Relaxed structures: amorphous SiO2/HfO2 with an oxide layer of 75% Cs and 25% Pa

Each slab has the added oxide between SiO2 below and HfO2 above. Learned potentials melted, quenched and relaxed it. DFT then relaxed only its middle, for up to 12 steps.

A slab (Cs6Hf24O104Pa2Si24), relaxed in r2SCAN:
160
Lattice="10.5 0 0 0 10.5 0 0 0 30" pbc="T T F"
O 3.506 0.895 5.039
O 6.03 0.002 5.166
O 0.724 1.404 5.189
O 8.492 1.073 5.267
O 3.828 8.836 5.478
Si 4.524 10.298 5.702
Si 2.151 1.126 5.922
Si 9.848 1.529 6.046
O 1.508 7.546 6.039
Si 7.138 0.727 6.112
O 7.426 4.479 6.095
O 4.62 3.964 6.151
O 1.972 4.996 6.248
O 9.909 5.659 6.329
O 9.697 3.078 6.453
Si 2.565 8.672 6.522
O 1.912 10.171 6.644
O 6.497 2.115 6.682
Si 0.924 6.165 6.713
O 2.488 2.455 6.818
Si 6.124 3.7 6.754
Si 3.104 3.962 6.818
Si 8.919 4.444 6.801
O 4.598 0.019 7.34
O 7.571 10.186 7.295
O 9.974 0.565 7.359
O 3.237 8.404 7.996
Si 8.942 10.105 8.177
O 6.092 4.233 8.297
O 3.309 4.565 8.283
O 0.801 6.593 8.282
O 8.658 4.427 8.419
O 9.435 8.549 8.412
Si 4.135 9.627 8.625
Si 4.676 4.355 9.199
Si 10.335 7.452 9.237
O 5.497 9.176 9.367
O 8.816 0.27 9.634
O 3.292 10.474 9.724
O 4.595 2.91 9.949
Si 8.572 4.962 9.956
O 9.467 6.331 10.028
O 0.825 8.294 10.192
O 4.466 5.503 10.33
O 7.163 5.373 10.634
O 8.917 3.683 10.902
Si 5.937 9.11 10.93
O 6.653 7.739 11.148
Si 8.598 0.07 11.231
Cs 1.216 2.866 11.31
Si 3.412 10.39 11.349
O 7.023 10.209 11.387
Si 4.891 2.628 11.525
Si 0.72 8.899 11.685
O 6.475 2.62 11.794
O 4.539 9.291 11.77
O 9.752 9.585 11.806
O 4.013 1.302 11.912
Si 6.99 6.38 11.919
O 1.928 10.028 11.897
O 8.813 1.437 12.016
Si 4.248 5.446 11.957
Si 8.086 2.888 12.12
O 4.155 3.842 12.339
O 3.011 6.253 12.531
O 5.605 5.962 12.675
O 0.884 7.755 12.762
O 8.238 6.523 12.873
O 0.836 5.03 13.222
O 8.306 3.503 13.55
Si 1.584 6.425 13.454
O 0.571 2.311 14.097
Si 8.388 7.049 14.487
O 8.089 8.594 14.629
Pa 10.195 3.851 14.884
O 2.012 6.873 14.936
O 9.867 6.504 14.964
O 7.235 6.099 15.207
Cs 0.178 9.927 15.236
Cs 4.157 4.597 15.394
Cs 4.835 8.258 15.418
O 1.267 4.539 16.045
Cs 7.314 0.786 16.299
Hf 0.746 6.455 16.687
O 9.873 2.44 16.765
O 9.252 4.983 16.912
O 6.456 3.636 17.064
Hf 7.284 5.417 17.065
O 9.972 7.859 17.436
O 2.243 7.535 17.503
Cs 2.576 2.314 17.642
O 6.32 7.075 17.732
O 5.11 1.35 18.613
Pa 9.711 3.471 18.56
O 0.79 5.106 18.653
O 7.87 9.758 18.915
O 1.049 9.92 18.942
O 4.589 4.269 18.971
O 7.757 4.671 19.006
Hf 6.129 2.994 19.142
O 4.478 9.169 19.074
O 8.086 2.044 19.21
Hf 2.532 8.409 19.248
Hf 9.751 8.701 19.167
Hf 6.372 8.283 19.302
O 0.295 2.181 19.778
O 8.331 7.431 19.9
O 0.648 7.582 20.122
O 3.007 6.714 20.161
Hf 4.532 0.442 20.4
O 2.901 1.545 20.375
Hf 1.13 5.676 20.546
O 5.938 6.78 20.535
Hf 7.803 0.522 20.566
Hf 1.188 0.594 20.622
Hf 4.404 5.348 20.581
Hf 7.784 5.712 20.69
O 6.126 1.681 20.862
O 9.709 4.755 20.926
O 6.293 9.628 21.023
O 9.683 10.066 20.959
O 6.238 4.305 21.078
O 2.645 4.412 21.131
O 2.709 9.598 21.063
O 0.967 0.37 22.722
O 4.462 0.368 22.726
O 7.966 0.369 22.728
O 0.968 5.619 22.718
O 4.453 5.619 22.719
O 7.958 5.618 22.715
O 0.968 3.092 22.921
O 4.465 3.092 22.919
O 7.97 3.093 22.916
O 0.961 8.344 22.914
O 4.461 8.343 22.92
O 7.963 8.342 22.911
Hf 2.716 4.21 23.207
Hf 6.215 4.208 23.2
Hf 9.719 4.207 23.203
Hf 2.711 9.46 23.207
Hf 6.213 9.46 23.21
Hf 9.713 9.46 23.206
Hf 0.967 1.621 24.31
Hf 4.467 1.623 24.31
Hf 7.968 1.625 24.31
Hf 0.961 6.874 24.304
Hf 4.459 6.87 24.304
Hf 7.96 6.873 24.299
O 2.714 0.329 24.682
O 6.216 0.33 24.683
O 9.721 0.33 24.68
O 2.718 2.772 24.737
O 6.219 2.772 24.73
O 9.717 2.773 24.737
O 2.712 5.58 24.681
O 6.208 5.579 24.669
O 9.712 5.582 24.67
O 2.708 8.023 24.734
O 6.213 8.02 24.732
O 9.709 8.022 24.731

A slab (Cs6Hf24O104Pa2Si24), relaxed in r2SCAN:
160
Lattice="10.5 0 0 0 10.5 0 0 0 30" pbc="T T F"
O 4.682 3.587 5.066
O 5.248 6.187 5.143
O 3.889 1.062 5.15
O 7.399 4.626 5.178
O 4.439 8.883 5.24
O 2.062 2.992 5.503
O 0.279 1.008 5.582
Si 5.783 4.693 5.561
Si 3.622 2.554 5.789
O 9.86 3.636 5.754
O 8.658 9.953 5.839
O 9.553 6.292 5.912
Si 5.192 7.603 5.938
Si 4.602 10.347 5.947
O 6.201 0.14 6.115
Si 0.587 2.57 6.074
Si 8.778 4.847 6.078
O 6.732 8.081 6.215
O 0.325 8.695 6.349
Si 10.162 10.208 6.38
Si 7.301 9.563 6.617
Si 10.303 7.266 7.003
O 5.727 4.439 7.154
O 4.367 7.405 7.308
O 3.867 2.398 7.409
O 4.069 10.345 7.492
O 8.222 4.952 7.625
O 1.017 6.368 7.619
O 0.714 2.523 7.69
O 10.142 0.188 7.934
O 9.318 7.638 8.247
O 7.586 9.566 8.22
Si 6.739 4.906 8.311
Si 4.22 1.172 8.434
Si 10.347 1.604 8.701
Si 4.479 6.776 8.782
O 8.837 2.213 8.851
O 3.213 5.735 8.986
O 5.969 6.17 8.96
Si 1.638 6.203 9.086
O 5.647 1.039 9.221
Si 8.489 8.632 9.229
O 6.798 3.811 9.478
O 3.113 1.168 9.612
O 0.639 5.156 9.787
O 1.673 7.607 9.916
O 4.279 7.899 9.949
Si 8.012 2.919 10.035
O 0.45 1.605 10.197
O 7.682 7.85 10.371
O 9.259 9.581 10.352
Si 6.126 0.752 10.777
Si 2.931 8.083 10.842
O 8.99 3.89 10.884
O 7.277 1.884 11.049
Si 10.353 4.741 11.127
Si 3.237 0.7 11.16
O 2.757 9.655 11.268
O 6.664 9.857 11.326
Si 8.192 9.088 11.59
O 4.751 1.017 11.653
Si 0.752 2.087 11.715
O 0.9 3.704 11.822
O 2.24 1.55 12.095
O 10.065 5.973 12.065
O 2.938 7.317 12.25
O 8.353 7.838 12.713
O 10.169 1.732 12.813
O 8.622 10.205 12.791
Si 9.317 6.693 13.35
Cs 3.167 4.513 13.358
Cs 7.258 3.171 13.717
Cs 5.66 7.83 13.654
Si 9.572 0.533 13.8
Pa 1.866 8.609 13.912
O 0.126 7.396 14.08
O 8.516 5.715 14.298
O 3.348 9.761 14.259
O 0.393 10.168 14.281
O 8.819 1.194 15.037
O 2.781 7.299 15.371
O 2.364 4.37 16.166
Cs 9.824 3.979 16.409
Cs 9.278 9.021 16.64
Pa 2.67 6.041 17.126
Cs 4.198 9.84 17.106
O 0.889 7 17.78
O 4.417 6.988 17.812
O 9.662 3.057 19.545
O 2.636 5.736 19.494
O 2.671 0.569 19.618
O 6.132 0.606 19.598
O 9.645 0.604 19.614
O 2.65 3.03 19.595
O 6.135 3.055 19.594
O 2.67 8.26 19.608
O 6.25 8.343 19.56
O 9.536 8.332 19.565
O 6.246 5.843 19.694
O 9.539 5.834 19.652
Hf 0.817 7.155 19.808
Hf 4.495 7.143 19.851
Hf 0.905 1.884 20.032
Hf 7.896 1.902 20.014
Hf 4.397 1.912 20.063
Hf 7.89 7.135 20.095
Hf 2.637 4.502 21.113
Hf 6.144 4.476 21.138
Hf 9.659 4.483 21.122
Hf 2.654 9.665 21.101
Hf 6.16 9.729 21.113
Hf 9.64 9.721 21.114
O 0.863 8.63 21.299
O 4.446 8.63 21.326
O 0.895 3.332 21.408
O 4.387 3.348 21.437
O 7.91 3.342 21.393
O 0.914 5.861 21.518
O 4.364 5.862 21.532
O 7.897 8.601 21.492
O 0.895 0.632 21.591
O 4.416 0.636 21.605
O 7.891 0.643 21.577
O 7.907 5.849 21.655
O 2.645 4.721 23.267
O 6.144 4.72 23.267
O 9.639 4.722 23.27
O 2.655 9.971 23.264
O 6.156 9.97 23.268
O 9.65 9.973 23.264
O 2.647 2 23.457
O 6.149 1.999 23.464
O 9.648 2.003 23.461
O 2.649 7.249 23.462
O 6.151 7.25 23.464
O 9.65 7.25 23.462
Hf 0.898 0.887 23.743
Hf 4.398 0.886 23.747
Hf 4.399 6.136 23.748
Hf 7.899 0.886 23.75
Hf 0.898 6.136 23.75
Hf 7.898 6.135 23.752
Hf 2.652 8.724 24.849
Hf 2.645 3.471 24.851
Hf 6.145 3.474 24.853
Hf 9.645 3.472 24.854
Hf 6.153 8.723 24.854
Hf 9.652 8.723 24.851
O 0.89 4.768 25.224
O 4.394 4.771 25.225
O 7.888 4.768 25.228
O 0.901 10.019 25.216
O 4.403 10.022 25.225
O 7.904 10.019 25.227
O 0.897 2.325 25.274
O 4.393 2.328 25.273
O 7.897 2.325 25.278
O 0.902 7.577 25.278
O 4.4 7.58 25.273
O 7.902 7.576 25.279

A slab (Cs6Hf24O104Pa2Si24), relaxed in r2SCAN:
160
Lattice="10.5 0 0 0 10.5 0 0 0 30" pbc="T T F"
O 6.337 0.711 5.143
O 6.951 3.549 5.074
O 4.456 2.57 5.444
O 8.089 6.135 5.399
O 9.718 8.455 5.456
Si 6.037 2.273 5.585
O 7.079 8.586 5.625
O 1.895 8.942 5.608
O 0.237 0.528 5.75
Si 7.242 4.876 6.046
Si 8.378 7.651 5.991
Si 0.393 9.435 6.049
O 2.039 2.406 6.081
O 3.613 6.975 6.135
O 4.548 9.423 6.115
Si 6.135 9.835 6.065
O 5.799 5.492 6.439
Si 3.227 8.515 6.463
O 9.952 2.892 6.571
Si 0.662 1.818 6.657
Si 3.451 2.865 6.7
O 3.433 4.455 6.982
Si 4.321 5.8 7.005
O 6.229 2.314 7.183
O 8.01 4.345 7.39
O 8.595 7.397 7.579
O 6.647 10.227 7.562
O 0.296 9.447 7.662
Si 8.977 3.139 7.854
O 2.76 8.645 8.037
O 3.767 2.085 8.117
Si 6.831 1.205 8.183
O 0.946 1.65 8.267
O 8.358 1.677 8.285
O 4.397 6.359 8.502
Si 1.286 8.733 8.724
O 0.512 7.299 8.901
Si 9.369 7.387 8.989
O 9.806 3.399 9.24
O 6.012 1.415 9.536
Si 4.421 1.79 9.623
Si 0.638 2.519 9.602
O 8.964 6.064 9.817
O 1.71 3.67 9.94
O 8.958 8.672 9.923
O 1.279 9.613 10.002
Si 4.097 6.726 10.054
O 3.804 0.424 10.25
O 2.703 6.02 10.537
O 3.794 8.28 10.462
O 4.324 3.036 10.645
O 5.494 6.22 10.708
O 0.664 1.496 10.894
Si 1.815 4.79 11.107
Si 3.779 9.688 11.31
Si 0.983 10.45 11.313
Si 9.273 5.86 11.393
O 0.252 5.142 11.601
Si 8.985 8.797 11.557
O 7.843 5.265 11.959
O 10.146 9.858 12.02
Si 6.249 5.769 12.074
O 9.459 7.325 12.114
O 7.551 9.203 12.12
O 2.352 10.064 12.145
Si 4.188 3.408 12.266
O 2.694 4.197 12.339
O 4.97 9.487 12.364
O 5.376 4.528 12.633
O 6.205 7.092 13.006
Si 6.271 8.756 13.101
O 4.257 2.215 13.254
Cs 7.155 1.735 14.035
Cs 1.245 8.092 14.407
Cs 1.611 2.329 14.591
O 6.416 9.195 14.578
O 9.791 9.749 15.62
O 9.453 2.514 15.749
Cs 8.28 7.207 15.945
Cs 4.486 0.099 16.306
Cs 3.935 5.673 16.33
O 2.336 8.411 16.909
Pa 9.385 0.605 16.992
O 7.259 0.985 17.064
O 1.11 4.758 17.097
O 0.846 1.703 17.307
Hf 9.966 3.666 17.294
O 8.257 4.721 17.441
O 8.88 2.289 18.591
O 3.049 3.216 18.836
O 3.094 6.53 18.837
Pa 1.864 8.448 18.825
O 3.004 10.431 18.843
O 5.797 6.735 18.879
O 8.316 9.987 18.897
O 0.368 10.219 18.872
O 6.054 3.218 18.972
O 0.491 6.663 18.951
O 8.279 6.893 19.015
O 5.756 10.115 19.046
Hf 7.015 1.341 19.119
Hf 7.117 5.093 19.078
Hf 1.76 1.549 19.173
O 0.461 3.358 19.19
Hf 1.784 4.959 19.251
Hf 7.054 8.443 19.524
Hf 4.453 3.209 20.435
O 8.557 4.756 20.418
Hf 4.406 6.636 20.47
Hf 9.713 6.698 20.505
O 3.308 8.459 20.517
Hf 9.645 10.123 20.536
Hf 4.322 10.297 20.501
Hf 9.554 2.985 20.583
O 3.233 1.537 20.739
O 3.28 4.91 20.735
O 8.37 1.333 20.774
O 0.505 1.397 20.899
O 5.74 1.445 20.882
O 5.817 5 20.887
O 0.509 8.449 20.885
O 0.565 5.076 20.989
O 5.749 8.377 21.015
O 8.469 8.462 20.953
O 4.632 3.195 22.619
O 9.884 3.194 22.612
O 4.633 6.694 22.62
O 9.884 6.695 22.614
O 4.634 10.193 22.619
O 9.884 10.194 22.614
O 1.911 3.189 22.814
O 7.159 3.189 22.815
O 1.911 6.689 22.813
O 7.16 6.69 22.814
O 1.912 10.19 22.811
O 7.162 10.188 22.815
Hf 0.799 1.439 23.098
Hf 6.048 1.438 23.104
Hf 0.799 4.939 23.097
Hf 6.047 4.94 23.103
Hf 0.798 8.439 23.097
Hf 6.048 8.439 23.103
Hf 3.384 3.188 24.204
Hf 8.636 3.189 24.198
Hf 3.383 6.689 24.203
Hf 8.635 6.689 24.199
Hf 3.383 10.188 24.202
Hf 8.636 10.187 24.201
O 2.239 1.439 24.626
O 4.679 1.441 24.576
O 7.491 1.439 24.627
O 9.931 1.443 24.571
O 2.238 4.94 24.625
O 4.68 4.941 24.577
O 7.491 4.94 24.625
O 9.931 4.941 24.57
O 2.238 8.439 24.624
O 4.679 8.442 24.577
O 7.49 8.438 24.628
O 9.932 8.442 24.571

A slab (Cs6Hf24O104Pa2Si24), relaxed in r2SCAN:
160
Lattice="10.5 0 0 0 10.5 0 0 0 30" pbc="T T F"
O 7.549 8.555 5.034
O 9.002 6.321 5.216
O 10.416 8.448 5.171
O 5.518 10.246 5.379
O 6.22 2.295 5.566
Si 8.935 7.883 5.575
O 3.552 1.296 5.676
O 8.865 1.651 5.759
O 2.024 6.709 5.828
O 2.268 9.375 5.787
O 0.997 1.225 5.904
O 8.237 4.099 6.026
O 0.493 4.634 5.974
Si 5.123 1.172 6.056
Si 1.264 8.144 6.075
Si 6.49 9.203 6.113
Si 9.44 5.14 6.244
Si 2.34 0.419 6.31
Si 7.66 2.62 6.278
Si 10.136 1.412 6.729
Si 1.809 5.321 6.694
O 3.163 4.462 6.997
O 5.609 8.139 6.969
O 8.773 8.165 7.184
O 7.305 10.165 7.162
O 9.89 0.076 7.607
O 0.75 8.021 7.624
O 5.156 1.197 7.694
O 9.471 5.821 7.721
O 10.246 2.674 7.758
O 2.434 0.303 7.92
O 7.465 2.416 7.882
Si 8.641 9.618 7.886
O 1.423 5.681 8.248
O 5.323 3.706 8.394
Si 4.047 4.688 8.389
O 4.529 6.225 8.4
Si 0.167 6.698 8.42
Si 5.025 7.752 8.445
Si 6.013 2.256 8.591
O 3.753 8.69 8.861
Si 2.858 9.978 9.24
Si 10.299 2.757 9.402
O 8.409 9.482 9.45
O 6.219 7.893 9.56
O 1.385 2.587 9.736
O 3.326 4.367 9.814
O 10.242 7.19 9.863
O 9.879 4.249 9.951
O 6.109 1.823 10.112
O 1.639 9.436 10.139
O 3.702 0.487 10.195
O 9.473 1.739 10.372
Si 7.31 8.768 10.375
Si 2.303 3.495 10.708
O 6.551 9.906 11.21
Si 9.779 7.454 11.389
O 8.183 7.861 11.399
Si 6.304 0.993 11.48
Si 10.233 4.546 11.524
O 1.366 4.466 11.622
Si 3.454 0.948 11.737
Si 1.808 9.007 11.733
O 3.062 2.523 11.75
Si 9.203 1.834 12.039
O 9.816 5.993 12.079
O 2.781 7.852 12.132
O 0.226 8.552 12.094
O 7.546 1.671 12.223
O 4.961 0.977 12.407
O 9.5 3.428 12.414
O 2.37 10.457 12.416
Cs 5.104 6.286 12.601
O 9.916 0.875 13.017
Cs 7.96 9.547 13.993
Cs 1.508 6.354 14.447
O 9.338 7.163 14.95
O 6.079 7.15 15.341
Cs 0.822 10.038 15.545
Cs 9.993 3.349 15.734
Cs 5.131 0.426 15.904
Hf 7.956 7.021 16.234
O 2.443 1.688 16.567
O 3.392 5.63 16.617
O 3.388 8.586 16.684
O 7.971 5.1 16.788
Hf 4.661 7.12 16.775
O 7.791 8.974 16.787
O 6.254 6.947 18.257
Pa 2.582 1.734 18.513
O 1.189 3.606 18.46
O 3.851 3.559 18.487
O 1.242 7.119 18.522
O 8.863 7.079 18.458
O 1.268 10.354 18.517
O 3.882 10.451 18.53
O 9.097 0.208 18.574
O 9.068 3.37 18.591
O 6.559 0.185 18.658
O 6.566 3.418 18.687
Pa 2.579 5.295 18.657
O 3.821 7.093 18.708
Hf 7.87 5.122 18.765
Hf 7.904 9 18.755
Hf 2.663 8.815 18.87
Hf 7.877 1.79 19.154
Hf 5.187 0.028 20.147
Hf 10.493 0.029 20.126
Hf 5.178 3.528 20.134
Hf 10.454 3.522 20.134
Hf 10.382 7.075 20.05
O 9.365 5.284 20.217
Hf 5.294 7.033 20.154
O 4.094 1.778 20.279
O 4.096 5.277 20.329
O 9.354 8.822 20.267
O 4.078 8.794 20.4
O 1.336 1.785 20.472
O 1.354 5.268 20.531
O 6.631 5.358 20.516
O 6.629 8.722 20.468
O 9.319 1.781 20.56
O 1.372 8.779 20.561
O 6.582 1.782 20.679
O 0.228 0.034 22.234
O 5.477 0.035 22.242
O 0.224 3.542 22.235
O 5.472 3.539 22.244
O 0.225 7.034 22.234
O 5.473 7.035 22.244
O 2.754 0.031 22.433
O 8.002 0.033 22.435
O 2.752 3.53 22.436
O 7.999 3.534 22.439
O 2.752 7.03 22.438
O 8.001 7.033 22.44
Hf 1.642 1.78 22.718
Hf 6.889 1.783 22.728
Hf 1.639 5.281 22.721
Hf 6.887 5.284 22.729
Hf 1.642 8.779 22.719
Hf 6.89 8.784 22.727
Hf 4.224 0.029 23.826
Hf 9.478 0.032 23.82
Hf 4.223 3.529 23.828
Hf 9.477 3.533 23.822
Hf 4.224 7.029 23.828
Hf 9.478 7.031 23.823
O 0.272 1.785 24.188
O 3.077 1.778 24.25
O 5.52 1.783 24.2
O 8.332 1.782 24.249
O 0.27 5.286 24.195
O 5.517 5.284 24.203
O 0.272 8.782 24.19
O 3.077 8.781 24.25
O 5.52 8.782 24.199
O 3.077 5.278 24.251
O 8.33 5.283 24.253
O 8.332 8.784 24.25

A slab (Cs6Hf24O104Pa2Si24), relaxed in r2SCAN:
160
Lattice="10.5 0 0 0 10.5 0 0 0 30" pbc="T T F"
O 5.884 4.93 5.065
O 6.747 2.186 5.151
O 7.482 9.965 5.218
O 4.007 6.961 5.35
O 6.456 7.503 5.363
O 4.28 2.982 5.514
O 2.395 1.121 5.633
O 2.08 8.963 5.558
Si 5.82 3.424 5.721
O 1.711 3.65 5.717
O 1.597 6.34 5.687
Si 5.43 6.338 5.793
Si 7.099 0.85 6.018
Si 2.645 7.499 6.039
Si 7.484 8.54 6.029
O 9.919 5.189 6.137
O 8.898 7.745 6.076
Si 2.865 2.581 6.154
Si 1.023 4.974 6.329
Si 1.762 10.338 6.388
O 0.201 0.15 6.718
O 5.765 0.5 6.918
O 8.332 1.097 7.038
Si 9.241 6.435 6.966
O 6.34 3.605 7.262
O 5.428 6.012 7.408
O 2.886 7.628 7.644
O 7.07 8.876 7.577
O 7.943 5.783 7.657
Si 9.657 0.679 7.848
O 3.097 2.569 7.754
O 2.472 10.2 7.832
O 1.308 4.886 7.931
Si 6.574 5.019 8.045
O 10.321 6.966 8.087
Si 6.027 9.979 8.168
O 10.076 2.051 8.642
Si 3.154 8.936 8.566
O 4.735 9.194 8.696
Si 0.508 5.814 8.991
O 9.541 10.025 8.998
Si 3.296 2.841 9.32
O 6.52 0.309 9.457
O 6.64 4.751 9.617
O 3.903 4.282 9.702
O 9.745 5.1 9.742
O 4.275 1.702 9.935
O 1.823 2.797 9.998
O 2.576 8.788 10.031
Si 0.353 2.156 10.065
O 1.489 6.278 10.151
Si 5.671 1.144 10.571
Si 9.84 10.046 10.651
O 0.488 0.731 10.756
O 4.388 6.73 10.826
O 6.64 2.4 10.965
Si 4.128 5.224 11.039
Cs 6.887 7.88 10.959
Si 6.671 4.005 11.063
O 10.012 3.001 11.174
O 0.315 8.847 11.231
Si 9.589 4.543 11.25
Si 1.926 8.799 11.496
O 8.547 10.169 11.508
Si 1.581 6.008 11.745
O 5.282 0.17 11.792
O 8.048 4.575 11.77
O 5.378 4.497 11.892
O 2.778 4.947 12.018
O 0.126 5.373 12.215
O 2.737 9.922 12.343
O 1.952 7.421 12.433
Si 4.22 10.31 13.018
Cs 1.653 2.302 13.292
O 4.048 1.062 13.992
O 4.756 9.156 14.002
Cs 8.196 10.111 14.38
Cs 4.345 6.41 14.53
O 2.045 0.414 15.829
Hf 4.42 0.029 15.853
O 6.247 0.372 15.995
O 1.813 3.494 15.956
Cs 6.678 3.101 16.314
Cs 1.255 8.218 16.259
O 4.043 8.82 16.996
Pa 1.747 1.948 17.083
O 10.063 1.534 17.232
O 4.009 1.462 17.34
O 4.836 5.283 17.264
O 0.265 3.497 18.938
O 2.759 6.873 18.913
Hf 3.948 8.642 18.916
O 2.84 3.129 19.038
O 5.446 3.145 19.025
Pa 4.213 5.08 19.038
O 0.102 6.826 19.04
O 0.166 9.957 18.978
O 2.751 10.403 19.046
Hf 9.445 1.518 19.075
O 8.229 3.298 19.052
O 8.157 6.703 19.09
O 8.19 10.309 19.1
Hf 4.232 1.471 19.412
Hf 9.514 5.029 19.48
O 5.322 7.262 19.541
Hf 9.413 8.506 19.543
O 5.294 10.081 19.488
O 0.393 1.525 20.537
Hf 6.815 3.248 20.552
Hf 1.524 3.284 20.579
Hf 6.86 6.666 20.603
Hf 1.541 6.818 20.576
Hf 1.475 10.245 20.58
Hf 6.897 10.459 20.625
O 5.713 4.994 20.714
O 5.672 1.581 20.919
O 0.377 5.065 20.931
O 8.183 1.563 21.037
O 2.892 5.06 20.952
O 0.236 8.482 21.028
O 2.848 8.543 20.973
O 7.884 8.543 21.027
O 2.887 1.538 21.073
O 8.203 4.998 21.066
O 1.729 3.285 22.727
O 6.98 3.284 22.721
O 1.731 6.783 22.716
O 6.982 6.785 22.714
O 1.733 10.298 22.717
O 6.984 10.295 22.719
O 4.254 3.284 22.921
O 9.505 3.288 22.924
O 4.253 6.781 22.905
O 9.505 6.789 22.912
O 4.257 10.288 22.908
O 9.508 10.291 22.915
Hf 3.138 1.535 23.207
Hf 8.389 1.539 23.209
Hf 3.137 5.032 23.206
Hf 8.389 5.037 23.203
Hf 3.142 8.535 23.194
Hf 8.392 8.539 23.202
Hf 0.473 3.287 24.31
Hf 5.725 3.283 24.304
Hf 0.473 6.788 24.299
Hf 5.722 6.782 24.293
Hf 0.477 10.289 24.302
Hf 5.723 10.284 24.298
O 1.765 1.534 24.681
O 4.574 1.53 24.733
O 7.013 1.537 24.678
O 9.826 1.537 24.737
O 1.764 5.04 24.678
O 4.575 5.038 24.73
O 7.013 5.036 24.67
O 9.824 5.043 24.732
O 1.765 8.539 24.661
O 4.575 8.533 24.719
O 7.013 8.536 24.666
O 9.826 8.538 24.73

A slab (Cs6Hf24O104Pa2Si24), relaxed in r2SCAN:
160
Lattice="10.5 0 0 0 10.5 0 0 0 30" pbc="T T F"
O 0.84 8.941 5.046
O 9.098 7.178 5.288
O 3.725 9.862 5.309
O 5.346 7.885 5.365
O 6.382 10.398 5.5
O 1.665 0.791 5.612
O 8.989 4.465 5.55
O 8.192 1.866 5.705
O 4.191 5.452 5.741
Si 2.143 9.735 5.75
O 2.261 3.598 5.777
O 6.791 5.821 5.766
Si 9.937 8.491 5.825
Si 5.168 9.394 5.933
O 8.937 9.77 5.914
Si 8.383 5.905 6.035
Si 7.77 0.373 6.213
Si 5.375 6.476 6.163
Si 1.586 2.216 6.375
Si 9.028 3.075 6.402
O 0.037 2.566 6.581
Si 2.922 4.879 6.569
O 1.899 6.135 6.808
O 2.336 8.826 7.111
O 10.449 7.977 7.279
Si 1.474 7.513 7.587
O 5.347 9.317 7.561
O 8.534 5.994 7.66
O 7.542 0.557 7.809
O 2.355 1.893 7.761
O 5.153 6.781 7.76
O 8.458 3.424 7.9
O 3.437 4.273 8
Si 5.214 8.133 8.676
Si 2.932 2.97 8.815
Si 8.52 4.809 8.77
O 1.572 7.219 9.159
Si 7.448 0.696 9.412
O 4.262 2.25 9.406
O 9.945 4.907 9.526
O 3.873 8.355 9.508
O 5.937 0.229 9.848
O 7.324 4.966 9.847
O 6.415 8.052 9.797
O 1.897 3.187 10.018
O 8.655 10.333 10.022
O 7.538 2.117 10.253
Si 4.71 1.132 10.459
Si 1.139 7.636 10.649
O 0.05 8.808 10.579
O 0.414 1.072 10.748
O 3.552 0.081 10.872
Si 3.651 8.977 10.977
Si 9.971 10.279 10.974
Si 10.252 5.027 11.104
Si 1.222 2.409 11.35
O 0.795 6.237 11.396
Si 6.357 8.031 11.441
Si 7.393 5.2 11.462
O 2.326 8.286 11.55
O 5.314 1.91 11.744
O 0.096 3.593 11.728
Si 6.905 2.244 11.763
O 8.908 5.575 11.842
O 6.457 6.452 11.87
O 4.875 8.514 11.918
O 7.009 3.807 12.217
O 7.341 8.988 12.268
O 2.184 2.161 12.54
O 9.582 10.187 12.55
O 7.531 1.187 12.804
Cs 3.933 4.52 13.07
Si 8.076 10.161 13.196
Cs 10.267 5.187 14.514
Cs 1.051 8.937 14.571
O 7.981 9.895 14.743
O 2.713 6.159 14.828
Cs 5.179 7.978 14.99
O 7.297 6.012 15.249
Cs 7.352 2.804 15.713
Cs 2.575 1.944 15.887
O 9.394 7.912 16.577
O 1.223 4.366 16.722
O 4.274 4.404 16.661
Hf 2.659 5.737 16.685
O 9.955 0.506 16.752
Hf 7.957 6.437 16.944
O 1.742 7.633 16.891
Hf 8.312 9.766 16.917
O 9.045 4.653 17.176
O 6.763 0.389 17.393
O 6.843 8.175 17.424
O 6.593 5.78 18.445
O 4.03 6.323 18.378
Pa 0.356 7.93 18.389
O 4.051 2.34 18.466
O 1.349 2.378 18.506
O 6.532 2.834 18.508
Hf 5.037 4.244 18.476
O 1.637 9.76 18.543
Pa 10.498 4.194 18.616
Hf 0.116 0.713 18.68
O 1.427 5.935 18.683
O 4.545 9.559 18.666
O 9.36 9.551 18.765
Hf 5.447 0.914 18.874
Hf 5.41 7.755 18.905
O 9.241 6.57 18.975
O 9.276 2.137 19.057
Hf 2.66 2.467 20.109
O 3.756 4.319 20.057
Hf 7.706 2.695 20.155
Hf 7.746 5.93 20.203
Hf 2.746 6.11 20.199
Hf 2.866 9.595 20.189
O 9.019 4.329 20.252
O 3.861 0.815 20.43
O 3.877 7.801 20.418
O 6.598 0.997 20.491
O 1.28 4.187 20.55
O 6.58 7.603 20.493
O 1.314 7.838 20.488
O 1.246 0.797 20.579
O 6.47 4.344 20.617
O 7.705 2.558 22.246
O 7.709 6.044 22.246
O 7.703 9.546 22.245
O 2.457 2.547 22.255
O 2.459 6.053 22.253
O 2.455 9.549 22.254
O 5.179 2.551 22.441
O 10.431 2.551 22.441
O 5.182 6.05 22.439
O 10.434 6.052 22.445
O 5.178 9.551 22.442
O 10.429 9.551 22.44
Hf 1.048 0.801 22.736
Hf 6.295 0.801 22.729
Hf 1.051 4.301 22.737
Hf 6.302 4.301 22.732
Hf 1.05 7.802 22.738
Hf 6.298 7.801 22.728
Hf 3.717 2.549 23.837
Hf 8.964 2.55 23.83
Hf 3.719 6.049 23.834
Hf 8.963 6.048 23.832
Hf 3.713 9.549 23.837
Hf 8.962 9.549 23.829
O 2.422 0.799 24.208
O 7.672 0.802 24.194
O 2.428 4.302 24.206
O 7.675 4.302 24.207
O 2.425 7.802 24.21
O 7.673 7.798 24.198
O 4.865 0.8 24.261
O 10.112 0.8 24.258
O 4.869 4.3 24.259
O 10.116 4.298 24.26
O 4.867 7.799 24.258
O 10.114 7.802 24.262
